Relaxed surfaces of SbCa2Pd6 (Fm-3m)

Miller indices refer to the conventional cell with roughly a = 8.9 Å. A slab's termination, or an adsorbate's site, needn't be the most stable one. Unless it was free, the lattice is the bulk crystal's, which may come from another functional.

A (111) slab (12 Ca, 36 Pd and 6 Sb atoms), relaxed in r2SCAN with the first 20 atoms held:
54
Lattice="6.2974 0 0 0 10.9075 0 0 0 30.4455" pbc="T T F"
Sb 0 3.636 12.652
Sb 3.149 9.09 12.652
Ca 3.149 1.818 13.937
Ca 0 7.272 13.937
Pd 0 1.576 14.108
Pd 1.784 4.666 14.108
Pd 4.514 4.666 14.108
Pd 3.149 7.03 14.108
Pd 1.365 10.119 14.108
Pd 4.933 10.119 14.108
Pd 1.365 0.788 16.337
Pd 4.933 0.788 16.337
Pd 3.149 3.878 16.337
Pd 1.784 6.242 16.337
Pd 4.514 6.242 16.337
Pd 0 9.331 16.337
Ca 0 3.636 16.508
Ca 3.149 9.09 16.508
Sb 3.149 1.818 17.794
Sb 0 7.272 17.794
Sb 0 10.428 7.904
Ca 0 3.586 8.878
Ca 3.149 8.98 8.946
Pd 1.775 1.042 8.968
Pd 4.523 1.042 8.968
Pd 0 8.102 8.954
Pd 3.149 3.613 9.126
Pd 1.805 6.076 9.103
Pd 4.492 6.076 9.103
Pd 0 5.619 11.064
Pd 3.149 0.218 11.177
Pd 1.767 2.549 11.214
Pd 4.53 2.549 11.214
Pd 1.404 7.915 11.234
Pd 4.894 7.915 11.234
Ca 0 10.793 11.292
Ca 3.149 5.336 11.522
Ca 3.149 5.571 18.923
Ca 0 0.114 19.154
Pd 1.404 2.992 19.211
Pd 4.894 2.992 19.211
Pd 1.767 8.358 19.231
Pd 4.53 8.358 19.231
Pd 3.149 10.689 19.269
Pd 0 5.289 19.382
Pd 1.805 4.832 21.343
Pd 4.492 4.832 21.343
Pd 3.149 7.294 21.32
Ca 3.149 1.927 21.5
Pd 0 2.806 21.491
Pd 1.775 9.865 21.478
Pd 4.523 9.865 21.478
Ca 0 7.321 21.568
Sb 0 0.48 22.541

A (111) slab (6 Ca, 18 Pd and 3 Sb atoms), relaxed in r2SCAN with the first 9 atoms held:
27
Lattice="6.2974 0 0 -3.1487 5.4537 0 0 0 29.16" pbc="T T F"
Sb 0 3.636 12.652
Ca 3.149 1.818 13.937
Pd 0 1.576 14.108
Pd -1.784 4.666 14.108
Pd 1.784 4.666 14.108
Pd 1.365 0.788 16.337
Pd 4.933 0.788 16.337
Pd 3.149 3.878 16.337
Ca 0 3.636 16.508
Sb 0 0 7.436
Ca 0 3.636 8.812
Pd 1.767 1.02 8.976
Pd 4.531 1.02 8.976
Pd 3.149 3.414 8.976
Pd 3.149 0.243 11.192
Pd 1.784 2.606 11.192
Pd 4.513 2.606 11.192
Ca 0 0 11.318
Sb 3.149 1.818 17.845
Ca 0 0 18.962
Pd -1.36 2.851 19.312
Pd 1.36 2.851 19.312
Pd 0 5.206 19.312
Pd 0 1.633 21.337
Pd -1.735 4.637 21.337
Pd 1.735 4.637 21.337
Ca 3.149 1.818 21.509

A (110) slab (8 Ca, 24 Pd and 4 Sb atoms), relaxed in r2SCAN with the first 14 atoms held:
36
Lattice="6.2974 0 0 0 8.9059 0 0 0 27.1959" pbc="T T F"
Sb 0 0 12.024
Ca 3.149 2.226 12.024
Pd 0 2.523 12.024
Pd 0 6.383 12.024
Ca 3.149 6.679 12.024
Pd 1.365 4.453 13.389
Pd 4.933 4.453 13.389
Pd 1.784 0 13.807
Pd 4.514 0 13.807
Pd 3.149 1.93 15.172
Ca 0 2.226 15.172
Sb 3.149 4.453 15.172
Ca 0 6.679 15.172
Pd 3.149 6.976 15.172
Pd 1.653 0 7.759
Pd 4.644 0 7.759
Sb 3.149 4.453 8.611
Pd 3.149 1.972 8.999
Ca 0 2.138 9.028
Ca 0 6.768 9.028
Pd 3.149 6.934 8.999
Pd 1.832 0 10.362
Pd 4.465 0 10.362
Pd 1.425 4.453 10.588
Pd 4.872 4.453 10.588
Pd 1.724 0 16.608
Pd 4.574 0 16.608
Pd 1.316 4.453 16.834
Pd 4.981 4.453 16.834
Ca 3.149 2.315 18.168
Pd 0 2.481 18.197
Pd 0 6.425 18.197
Ca 3.149 6.591 18.168
Sb 0 0 18.585
Pd 1.496 4.453 19.437
Pd 4.802 4.453 19.437

A (331) slab (24 Ca, 72 Pd and 12 Sb atoms), relaxed in r2SCAN with the first 38 atoms held:
108
Lattice="12.5948 0 0 3.1487 13.7249 0 0 0 27.2789" pbc="T T F"
Sb 6.297 10.113 11.596
Sb 12.595 10.113 11.596
Pd 1.784 1.035 11.903
Pd 4.514 1.035 11.903
Pd 8.081 1.035 11.903
Pd 10.811 1.035 11.903
Ca 3.149 7.946 12.107
Ca 9.446 7.946 12.107
Pd 6.297 7.658 12.175
Pd 12.595 7.658 12.175
Ca 3.149 3.612 13.129
Ca 9.446 3.612 13.129
Pd 6.297 3.9 13.061
Pd 12.595 3.9 13.061
Pd 4.514 10.522 13.333
Pd 8.081 10.522 13.333
Pd 10.811 10.522 13.333
Pd 14.379 10.522 13.333
Sb 6.297 1.445 13.639
Sb 12.595 1.445 13.639
Pd 4.933 6.092 13.946
Pd 7.662 6.092 13.946
Pd 11.23 6.092 13.946
Pd 13.96 6.092 13.946
Pd 3.149 12.714 14.218
Pd 9.446 12.714 14.218
Ca 6.297 13.003 14.15
Ca 12.595 13.003 14.15
Pd 3.149 8.957 15.104
Pd 9.446 8.957 15.104
Ca 6.297 8.668 15.172
Ca 12.595 8.668 15.172
Pd 1.784 1.854 15.376
Pd 4.514 1.854 15.376
Pd 8.081 1.854 15.376
Pd 10.811 1.854 15.376
Sb 3.149 6.501 15.683
Sb 9.446 6.501 15.683
Sb 12.132 0.202 7.766
Pd 11.311 2.667 7.797
Ca 6.348 11.556 8.34
Pd 5.284 4.858 8.354
Pd 3.237 11.519 8.421
Ca 12.538 11.697 8.372
Pd 13.124 4.756 8.461
Pd 9.38 11.623 8.528
Pd 7.893 4.915 8.704
Sb 10.47 4.946 8.689
Pd 1.68 0.148 9.208
Ca 6.338 7.361 9.23
Ca 12.577 7.458 9.231
Pd 4.755 0.096 9.329
Pd 10.151 0.699 9.33
Pd 7.531 0.103 9.381
Sb 2.978 4.731 9.409
Pd 3.127 7.315 9.366
Pd 9.443 7.261 9.389
Pd 4.495 9.627 9.845
Pd 8.106 9.624 9.83
Pd 10.771 9.665 9.82
Pd 14.413 9.695 9.813
Pd 3.169 2.266 9.941
Ca 6.315 2.764 10.131
Ca 12.624 2.694 10.297
Pd 9.404 3.083 10.305
Pd 4.93 5.443 11.137
Ca 3.079 12.305 11.145
Pd 6.263 12.584 11.121
Pd 12.521 12.577 11.119
Pd 11.065 5.438 11.22
Pd 1.302 5.491 11.217
Pd 7.828 5.433 11.284
Ca 9.38 12.185 11.28
Ca 12.661 4.429 15.999
Pd 14.213 11.181 15.994
Ca 6.367 4.309 16.134
Pd 8.145 11.123 16.062
Pd 4.516 11.171 16.142
Pd 10.976 11.176 16.059
Pd 3.183 4.03 16.158
Pd 9.519 4.038 16.16
Ca 6.268 0.196 16.982
Pd 12.637 13.531 16.974
Ca 12.577 0.126 17.148
Pd 3.128 0.624 17.338
Pd 4.952 6.988 17.433
Pd 13.935 6.99 17.449
Pd 7.628 6.92 17.466
Pd 11.27 6.95 17.459
Pd 8.741 2.191 17.949
Pd 1.543 2.793 17.949
Pd 11.361 2.786 17.898
Pd 6.319 9.299 17.913
Pd 12.598 9.353 17.89
Sb 6.469 11.884 17.87
Ca 9.464 9.157 18.048
Ca 3.109 9.253 18.049
Pd 4.617 2.741 18.071
Sb 11.571 11.668 18.59
Pd 14.148 11.699 18.575
Pd 12.661 4.992 18.751
Pd 8.917 11.858 18.818
Ca 9.503 4.917 18.907
Ca 3.098 5.059 18.939
Pd 6.209 5.096 18.858
Pd 4.162 11.756 18.925
Pd 7.581 0.222 19.482
Sb 6.76 2.688 19.513

A (100) slab (12 Ca, 36 Pd and 6 Sb atoms), relaxed in r2SCAN with the first 22 atoms held:
54
Lattice="6.2974 0 0 0 12.5948 0 0 0 28.3789" pbc="T T F"
Ca 3.149 0 11.963
Ca 0 3.149 11.963
Ca 3.149 6.297 11.963
Ca 0 9.446 11.963
Pd 0 0 12.259
Pd 0 6.297 12.259
Pd 1.365 1.365 14.189
Pd 4.933 1.365 14.189
Sb 3.149 3.149 14.189
Pd 1.365 4.933 14.189
Pd 4.933 4.933 14.189
Pd 1.365 7.662 14.189
Pd 4.933 7.662 14.189
Sb 3.149 9.446 14.189
Pd 1.365 11.23 14.189
Pd 4.933 11.23 14.189
Pd 0 0 16.12
Pd 0 6.297 16.12
Ca 3.149 0 16.416
Ca 0 3.149 16.416
Ca 3.149 6.297 16.416
Ca 0 9.446 16.416
Ca 3.149 12.546 8.137
Ca 0 3.129 8.158
Sb 0 12.459 8.362
Pd 3.149 2.788 8.578
Pd 3.149 9.791 8.669
Sb 0 6.313 9.539
Pd 1.723 4.503 10.003
Pd 4.575 4.503 10.003
Pd 1.41 1.421 10.07
Pd 4.887 1.421 10.07
Pd 1.692 8.105 10.062
Pd 4.605 8.105 10.062
Pd 1.416 11.126 10.12
Pd 4.882 11.126 10.12
Pd 3.149 2.918 11.64
Pd 3.149 9.67 11.664
Pd 3.149 2.924 16.715
Pd 3.149 9.677 16.739
Pd 1.416 1.469 18.259
Pd 4.882 1.469 18.259
Pd 1.692 4.49 18.317
Pd 4.605 4.49 18.317
Pd 1.41 11.174 18.309
Pd 4.887 11.174 18.309
Pd 1.723 8.092 18.376
Pd 4.575 8.092 18.376
Sb 0 6.281 18.84
Pd 3.149 2.803 19.71
Pd 3.149 9.806 19.801
Sb 0 0.136 20.017
Ca 3.149 0.049 20.242
Ca 0 9.465 20.221

A (211) slab (24 Ca, 72 Pd and 12 Sb atoms), relaxed in r2SCAN with the first 42 atoms held:
108
Lattice="12.5948 0 0 0 15.4255 0 0 0 25.9275" pbc="T T F"
Ca 0 1.285 11.146
Ca 6.297 1.285 11.146
Sb 0 5.142 11.146
Sb 6.297 5.142 11.146
Ca 0 8.998 11.146
Ca 6.297 8.998 11.146
Pd 3.149 8.827 11.388
Pd 9.446 8.827 11.388
Pd 1.365 13.969 11.934
Pd 4.933 13.969 11.934
Pd 7.662 13.969 11.934
Pd 11.23 13.969 11.934
Pd 1.784 6.598 12.176
Pd 4.514 6.598 12.176
Pd 8.081 6.598 12.176
Pd 10.811 6.598 12.176
Pd 0 11.74 12.722
Pd 6.297 11.74 12.722
Sb 3.149 0 12.964
Sb 9.446 0 12.964
Ca 3.149 3.856 12.964
Ca 9.446 3.856 12.964
Ca 3.149 11.569 12.964
Ca 9.446 11.569 12.964
Pd 0 3.685 13.206
Pd 6.297 3.685 13.206
Pd 1.784 8.827 13.752
Pd 4.514 8.827 13.752
Pd 8.081 8.827 13.752
Pd 10.811 8.827 13.752
Pd 1.365 1.456 13.994
Pd 4.933 1.456 13.994
Pd 7.662 1.456 13.994
Pd 11.23 1.456 13.994
Pd 3.149 6.598 14.54
Pd 9.446 6.598 14.54
Ca 0 6.427 14.782
Ca 6.297 6.427 14.782
Sb 0 10.284 14.782
Sb 6.297 10.284 14.782
Ca 0 14.14 14.782
Ca 6.297 14.14 14.782
Sb 0 14.758 7.159
Ca 0 3.175 7.781
Ca 6.297 3.147 7.886
Pd 3.201 2.696 8.13
Pd 9.394 2.696 8.13
Pd 4.933 0.743 8.73
Pd 7.662 0.743 8.73
Pd 1.463 0.811 8.657
Pd 11.132 0.811 8.657
Pd 0 6.056 8.817
Pd 6.297 6.054 8.82
Pd 1.398 8.367 8.821
Pd 4.897 8.354 8.809
Pd 7.697 8.354 8.809
Pd 11.196 8.367 8.821
Sb 3.16 10.232 9.153
Sb 9.435 10.232 9.153
Ca 3.138 6.098 9.435
Ca 9.457 6.098 9.435
Ca 3.163 13.888 9.363
Ca 9.432 13.888 9.363
Pd 0 13.871 9.56
Pd 6.297 13.968 9.579
Pd 1.698 3.501 10.159
Pd 10.897 3.501 10.159
Pd 4.531 3.552 10.232
Pd 8.064 3.552 10.232
Pd 1.401 11.647 10.387
Pd 11.194 11.647 10.387
Pd 4.906 11.66 10.387
Pd 7.689 11.66 10.387
Pd 3.16 1.262 10.731
Pd 9.434 1.262 10.731
Pd 3.16 14.163 15.197
Pd 9.434 14.163 15.197
Pd 1.401 3.778 15.541
Pd 4.906 3.766 15.541
Pd 7.689 3.766 15.541
Pd 11.194 3.778 15.541
Pd 4.531 11.874 15.695
Pd 8.064 11.874 15.695
Pd 1.698 11.925 15.768
Pd 10.897 11.925 15.768
Pd 6.297 1.458 16.349
Pd 0 1.555 16.367
Ca 3.138 9.328 16.492
Ca 9.457 9.328 16.492
Ca 3.163 1.538 16.564
Ca 9.432 1.538 16.564
Sb 3.16 5.194 16.775
Sb 9.435 5.194 16.775
Pd 1.398 7.059 17.107
Pd 4.897 7.072 17.118
Pd 7.697 7.072 17.118
Pd 11.196 7.059 17.107
Pd 0 9.369 17.111
Pd 6.297 9.372 17.108
Pd 4.933 14.682 17.197
Pd 7.662 14.682 17.197
Pd 1.463 14.614 17.27
Pd 11.132 14.614 17.27
Pd 3.201 12.73 17.797
Pd 9.394 12.73 17.797
Ca 6.297 12.278 18.041
Ca 0 12.25 18.146
Sb 0 0.668 18.769
